Relaxed structures: Pm-3m LaCd(100) on Fm-3m SrO(100)

8 cells of LaCd(100) on 9 of SrO(100), with [01-1] along [011]; the film is strained by −1.1% and −1.1% in the plane and +2.0% along its normal. The learned potential PET-MAD placed the film on the substrate, for up to three pairs of terminations. DFT then relaxed up to 6 Å on each side of the interface, with the rest of the substrate held and the rest of the film rigid, and the same atoms of each slab alone.

The interface (24 Cd, 24 La, 63 O and 63 Sr atoms), relaxed in r2SCAN+rVV10:
174
Lattice="10.9224 0 0 0 10.9224 0 0 0 40.96" pbc="T T F"
Sr 0 0 6.53
Sr 3.64 0 6.53
Sr 7.281 0 6.53
Sr 0 3.641 6.53
Sr 3.64 3.641 6.53
Sr 7.281 3.641 6.53
Sr 0 7.282 6.53
Sr 3.64 7.282 6.53
Sr 7.281 7.282 6.53
O 1.819 1.816 6.6
O 5.46 1.816 6.6
O 9.101 1.816 6.6
O 1.819 5.457 6.6
O 5.46 5.457 6.6
O 9.101 5.457 6.6
O 1.819 9.098 6.6
O 5.46 9.098 6.6
O 9.101 9.098 6.6
O 3.639 0.001 9.081
O 7.28 0.001 9.081
O 10.921 0.001 9.081
Sr 1.821 1.822 9.08
Sr 5.462 1.822 9.08
Sr 9.102 1.822 9.08
O 3.639 3.642 9.081
O 7.28 3.642 9.081
O 10.921 3.642 9.081
Sr 1.821 5.463 9.08
Sr 5.462 5.463 9.08
Sr 9.102 5.463 9.08
O 3.639 7.283 9.081
O 7.28 7.283 9.081
O 10.921 7.283 9.081
Sr 1.821 9.104 9.08
Sr 5.462 9.104 9.08
Sr 9.102 9.104 9.08
Sr 0 0 11.661
Sr 3.641 0 11.661
Sr 7.282 0 11.661
O 1.82 1.82 11.661
O 5.461 1.82 11.661
O 9.102 1.82 11.661
Sr 0 3.641 11.661
Sr 3.641 3.641 11.661
Sr 7.282 3.641 11.661
O 1.82 5.461 11.661
O 5.461 5.461 11.661
O 9.102 5.461 11.661
Sr 0 7.282 11.661
Sr 3.641 7.282 11.661
Sr 7.282 7.282 11.661
O 1.82 9.102 11.661
O 5.461 9.102 11.661
O 9.102 9.102 11.661
O 0 0 14.236
O 3.641 0 14.236
O 7.282 0 14.236
Sr 1.82 1.82 14.236
Sr 5.461 1.82 14.236
Sr 9.102 1.82 14.236
O 0 3.641 14.236
O 3.641 3.641 14.236
O 7.282 3.641 14.236
Sr 1.82 5.461 14.236
Sr 5.461 5.461 14.236
Sr 9.102 5.461 14.236
O 0 7.282 14.236
O 3.641 7.282 14.236
O 7.282 7.282 14.236
Sr 1.82 9.102 14.236
Sr 5.461 9.102 14.236
Sr 9.102 9.102 14.236
Sr 0 0 16.81
Sr 3.641 0 16.81
Sr 7.282 0 16.81
O 1.82 1.82 16.81
O 5.461 1.82 16.81
O 9.102 1.82 16.81
Sr 0 3.641 16.81
Sr 3.641 3.641 16.81
Sr 7.282 3.641 16.81
O 1.82 5.461 16.81
O 5.461 5.461 16.81
O 9.102 5.461 16.81
Sr 0 7.282 16.81
Sr 3.641 7.282 16.81
Sr 7.282 7.282 16.81
O 1.82 9.102 16.81
O 5.461 9.102 16.81
O 9.102 9.102 16.81
O 7.282 0 19.32
Sr 5.488 1.795 19.347
Sr 9.077 1.795 19.347
Sr 5.488 9.128 19.347
Sr 9.077 9.128 19.347
O 0.028 0 19.38
O 3.615 0 19.38
Sr 1.821 1.823 19.399
O 0.034 3.674 19.445
O 3.608 3.674 19.445
O 7.282 3.667 19.38
Sr 1.821 5.461 19.365
Sr 5.46 5.461 19.399
Sr 9.105 5.461 19.398
O 0.034 7.248 19.444
O 3.608 7.248 19.445
O 7.282 7.255 19.38
Sr 1.821 9.1 19.399
O 5.471 1.811 21.741
O 9.094 1.812 21.741
O 5.472 9.111 21.741
O 9.094 9.111 21.74
Sr 3.715 0 21.92
Sr 10.851 0 21.919
O 1.822 1.837 21.938
Sr 7.283 3.568 21.92
O 5.447 5.461 21.938
O 9.119 5.462 21.937
Sr 7.283 7.354 21.919
O 1.822 9.087 21.938
Sr 3.757 3.526 22.009
Sr 10.809 3.526 22.008
Sr 3.758 7.397 22.009
Sr 10.809 7.397 22.007
Sr 7.283 0 22.157
O 1.821 5.463 22.577
Cd 1.824 1.857 24.342
Cd 5.428 5.461 24.344
Cd 9.139 5.463 24.34
Cd 1.822 9.068 24.342
La 1.82 5.464 24.711
Cd 4.521 0.003 25.112
Cd 10.063 0.001 25.112
Cd 7.281 2.773 25.113
Cd 7.282 8.153 25.111
La 4.359 2.929 26.651
La 10.21 2.925 26.65
La 4.359 7.998 26.65
La 10.211 8 26.651
La 7.291 0.001 26.814
La 1.829 0.001 26.969
La 7.292 5.464 26.969
Cd 4.631 -0.001 28.671
Cd 9.95 0.001 28.673
Cd 7.283 2.66 28.672
Cd 7.282 8.264 28.672
Cd 1.823 2.871 28.765
Cd 4.422 5.462 28.768
Cd 10.167 5.46 28.759
Cd 1.824 8.05 28.764
La 4.556 2.729 30.684
La 10.018 2.729 30.684
La 1.826 5.459 30.684
La 7.287 5.459 30.684
La 4.556 8.19 30.684
La 10.018 8.19 30.684
La 1.826 10.92 30.684
La 7.287 10.92 30.684
Cd 1.827 2.728 32.74
Cd 7.288 2.728 32.74
Cd 4.557 5.458 32.74
Cd 10.018 5.458 32.74
Cd 1.827 8.189 32.74
Cd 7.288 8.189 32.74
Cd 4.557 10.92 32.74
Cd 10.018 10.92 32.74
La 4.557 2.723 34.539
La 10.018 2.723 34.539
La 1.827 5.453 34.539
La 7.288 5.453 34.539
La 4.557 8.184 34.539
La 10.018 8.184 34.539
La 1.827 10.915 34.539
La 7.288 10.915 34.539

The strained slab of Pm-3m LaCd(100) alone (24 Cd and 24 La atoms), relaxed in r2SCAN+rVV10:
48
Lattice="10.9224 0 0 0 10.9224 0 0 0 23.04" pbc="T T F"
Cd 10.301 0.007 6.566
Cd 1.818 2.456 6.569
Cd 7.287 3.018 6.567
Cd 4.834 5.467 6.568
Cd 9.739 5.46 6.57
Cd 7.279 7.912 6.567
Cd 1.826 8.474 6.569
Cd 4.272 10.921 6.568
La 7.286 0.003 8.305
La 1.825 5.464 8.311
La 4.554 2.733 8.531
La 10.014 2.732 8.537
La 4.555 8.194 8.537
La 10.013 8.196 8.531
La 1.824 0.004 8.725
La 7.285 5.465 8.725
Cd 4.689 0.005 10.535
Cd 9.881 0.002 10.536
Cd 7.282 2.6 10.535
Cd 1.824 2.868 10.537
Cd 4.422 5.463 10.537
Cd 10.149 5.467 10.536
Cd 1.82 8.063 10.536
Cd 7.285 8.33 10.536
La 1.823 0.004 12.503
La 7.284 0.004 12.503
La 4.553 2.735 12.503
La 10.014 2.735 12.503
La 1.823 5.465 12.503
La 7.284 5.465 12.503
La 4.553 8.196 12.503
La 10.014 8.196 12.503
Cd 4.554 0.003 14.559
Cd 10.015 0.003 14.559
Cd 1.824 2.734 14.559
Cd 7.285 2.734 14.559
Cd 4.554 5.464 14.559
Cd 10.015 5.464 14.559
Cd 1.824 8.195 14.559
Cd 7.285 8.195 14.559
La 4.554 2.729 16.357
La 10.015 2.729 16.357
La 1.824 5.459 16.357
La 7.285 5.459 16.357
La 4.554 8.19 16.357
La 10.015 8.19 16.357
La 1.824 10.921 16.357
La 7.285 10.921 16.357

The interface (24 Cd, 24 La, 63 O and 63 Sr atoms), relaxed in r2SCAN+rVV10:
174
Lattice="10.9224 0 0 0 10.9224 0 0 0 43.2" pbc="T T F"
Sr 0 0 7.527
Sr 3.64 0 7.527
Sr 7.281 0 7.527
Sr 0 3.641 7.527
Sr 3.64 3.641 7.527
Sr 7.281 3.641 7.527
Sr 0 7.282 7.527
Sr 3.64 7.282 7.527
Sr 7.281 7.282 7.527
O 1.819 1.816 7.598
O 5.46 1.816 7.598
O 9.101 1.816 7.598
O 1.819 5.457 7.598
O 5.46 5.457 7.598
O 9.101 5.457 7.598
O 1.819 9.098 7.598
O 5.46 9.098 7.598
O 9.101 9.098 7.598
O 3.639 0.001 10.078
O 7.28 0.001 10.078
O 10.921 0.001 10.078
Sr 1.821 1.822 10.077
Sr 5.462 1.822 10.077
Sr 9.102 1.822 10.077
O 3.639 3.642 10.078
O 7.28 3.642 10.078
O 10.921 3.642 10.078
Sr 1.821 5.463 10.077
Sr 5.462 5.463 10.077
Sr 9.102 5.463 10.077
O 3.639 7.283 10.078
O 7.28 7.283 10.078
O 10.921 7.283 10.078
Sr 1.821 9.104 10.077
Sr 5.462 9.104 10.077
Sr 9.102 9.104 10.077
Sr 0 0 12.659
Sr 3.641 0 12.659
Sr 7.282 0 12.659
O 1.82 1.82 12.659
O 5.461 1.82 12.659
O 9.102 1.82 12.659
Sr 0 3.641 12.659
Sr 3.641 3.641 12.659
Sr 7.282 3.641 12.659
O 1.82 5.461 12.659
O 5.461 5.461 12.659
O 9.102 5.461 12.659
Sr 0 7.282 12.659
Sr 3.641 7.282 12.659
Sr 7.282 7.282 12.659
O 1.82 9.102 12.659
O 5.461 9.102 12.659
O 9.102 9.102 12.659
O 0 0 15.233
O 3.641 0 15.233
O 7.282 0 15.233
Sr 1.82 1.82 15.233
Sr 5.461 1.82 15.233
Sr 9.102 1.82 15.233
O 0 3.641 15.233
O 3.641 3.641 15.233
O 7.282 3.641 15.233
Sr 1.82 5.461 15.233
Sr 5.461 5.461 15.233
Sr 9.102 5.461 15.233
O 0 7.282 15.233
O 3.641 7.282 15.233
O 7.282 7.282 15.233
Sr 1.82 9.102 15.233
Sr 5.461 9.102 15.233
Sr 9.102 9.102 15.233
Sr 0 0 17.807
Sr 3.641 0 17.807
Sr 7.282 0 17.807
O 1.82 1.82 17.807
O 5.461 1.82 17.807
O 9.102 1.82 17.807
Sr 0 3.641 17.807
Sr 3.641 3.641 17.807
Sr 7.282 3.641 17.807
O 1.82 5.461 17.807
O 5.461 5.461 17.807
O 9.102 5.461 17.807
Sr 0 7.282 17.807
Sr 3.641 7.282 17.807
Sr 7.282 7.282 17.807
O 1.82 9.102 17.807
O 5.461 9.102 17.807
O 9.102 9.102 17.807
Sr 1.823 1.821 20.313
Sr 5.466 1.814 20.311
Sr 1.831 9.099 20.312
O 3.63 0.012 20.367
O 10.914 0.056 20.391
Sr 9.085 1.816 20.395
O 0.032 3.609 20.411
O 3.587 3.65 20.386
O 7.296 3.664 20.362
Sr 1.828 5.48 20.395
Sr 5.464 5.472 20.412
Sr 9.094 5.47 20.396
O 3.688 7.273 20.407
O 10.9 7.27 20.362
Sr 5.468 9.097 20.391
Sr 9.094 9.101 20.412
O 7.296 10.877 20.407
O 7.266 7.304 20.466
O 5.464 1.816 22.66
O 1.825 9.102 22.66
Sr 3.618 0.027 22.913
Sr 0.013 3.626 22.942
Sr 3.667 3.564 22.911
Sr 7.232 3.642 22.875
O 9.159 5.408 22.919
Sr 0.004 7.33 22.868
Sr 0.088 10.906 22.915
O 9.023 1.809 23.047
O 1.834 5.542 23.04
Sr 3.655 7.359 22.976
Sr 7.209 10.916 22.968
O 5.406 5.361 23.055
O 9.214 9.162 23.091
Sr 7.311 7.243 23.181
O 5.38 9.192 23.214
O 1.846 1.802 23.304
La 8.637 1.86 25.538
La 1.778 5.911 25.522
La 9.503 5.068 25.717
La 9.8 9.324 25.714
La 1.897 1.769 25.796
La 5.235 4.743 25.756
La 5.075 9.526 25.801
La 7.385 7.158 26.927
Cd 1.99 9.383 27.315
Cd 5.217 1.662 27.356
Cd 4.13 7.066 27.57
Cd 7.531 10.409 27.622
Cd 7.534 3.982 27.99
Cd 10.601 7.063 27.973
Cd 10.341 1.628 28.125
Cd 2.06 4.259 28.135
La 4.803 9.765 29.623
La 2.339 1.346 29.717
La 4.818 4.35 29.775
La 10.271 9.785 29.762
La 10.282 4.322 29.86
La 7.447 1.548 30.017
La 7.551 7.058 29.977
La 2.123 7.163 30.008
Cd 4.83 1.581 31.844
Cd 10.291 1.581 31.844
Cd 2.1 4.312 31.844
Cd 7.561 4.312 31.844
Cd 4.83 7.042 31.844
Cd 10.291 7.042 31.844
Cd 2.1 9.773 31.844
Cd 7.561 9.773 31.844
La 2.096 1.569 33.837
La 7.557 1.569 33.837
La 4.827 4.299 33.837
La 10.288 4.299 33.837
La 2.096 7.03 33.837
La 7.557 7.03 33.837
La 4.827 9.76 33.837
La 10.288 9.76 33.837
Cd 4.829 1.569 35.703
Cd 10.29 1.569 35.703
Cd 2.098 4.3 35.703
Cd 7.559 4.3 35.703
Cd 4.829 7.031 35.703
Cd 10.29 7.031 35.703
Cd 2.098 9.761 35.703
Cd 7.559 9.761 35.703

The strained slab of Pm-3m LaCd(100) alone (24 Cd and 24 La atoms), relaxed in r2SCAN+rVV10:
48
Lattice="10.9224 0 0 0 10.9224 0 0 0 23.04" pbc="T T F"
La 2.12 1.615 6.719
La 7.585 1.615 6.729
La 4.85 4.348 6.72
La 10.315 4.345 6.726
La 2.122 7.078 6.729
La 7.582 7.08 6.717
La 4.856 9.809 6.726
La 10.317 9.81 6.723
Cd 4.848 1.62 8.511
Cd 10.319 1.614 8.519
Cd 2.124 4.342 8.514
Cd 7.58 4.353 8.509
Cd 4.857 7.077 8.514
Cd 10.308 7.079 8.511
Cd 2.124 9.813 8.515
Cd 7.588 9.804 8.516
La 2.123 1.618 10.53
La 7.582 1.618 10.524
La 4.854 4.348 10.528
La 10.312 4.348 10.526
La 2.122 7.077 10.523
La 7.583 7.077 10.53
La 4.854 9.809 10.526
La 10.316 9.807 10.528
Cd 4.853 1.619 12.5
Cd 10.314 1.619 12.5
Cd 2.122 4.349 12.5
Cd 7.583 4.349 12.5
Cd 4.853 7.08 12.5
Cd 10.314 7.08 12.5
Cd 2.122 9.81 12.5
Cd 7.583 9.81 12.5
La 2.119 1.606 14.494
La 7.58 1.606 14.494
La 4.849 4.337 14.494
La 10.31 4.337 14.494
La 2.119 7.067 14.494
La 7.58 7.067 14.494
La 4.849 9.798 14.494
La 10.31 9.798 14.494
Cd 4.851 1.607 16.36
Cd 10.312 1.607 16.36
Cd 2.121 4.338 16.36
Cd 7.582 4.338 16.36
Cd 4.851 7.068 16.36
Cd 10.312 7.068 16.36
Cd 2.121 9.799 16.36
Cd 7.582 9.799 16.36
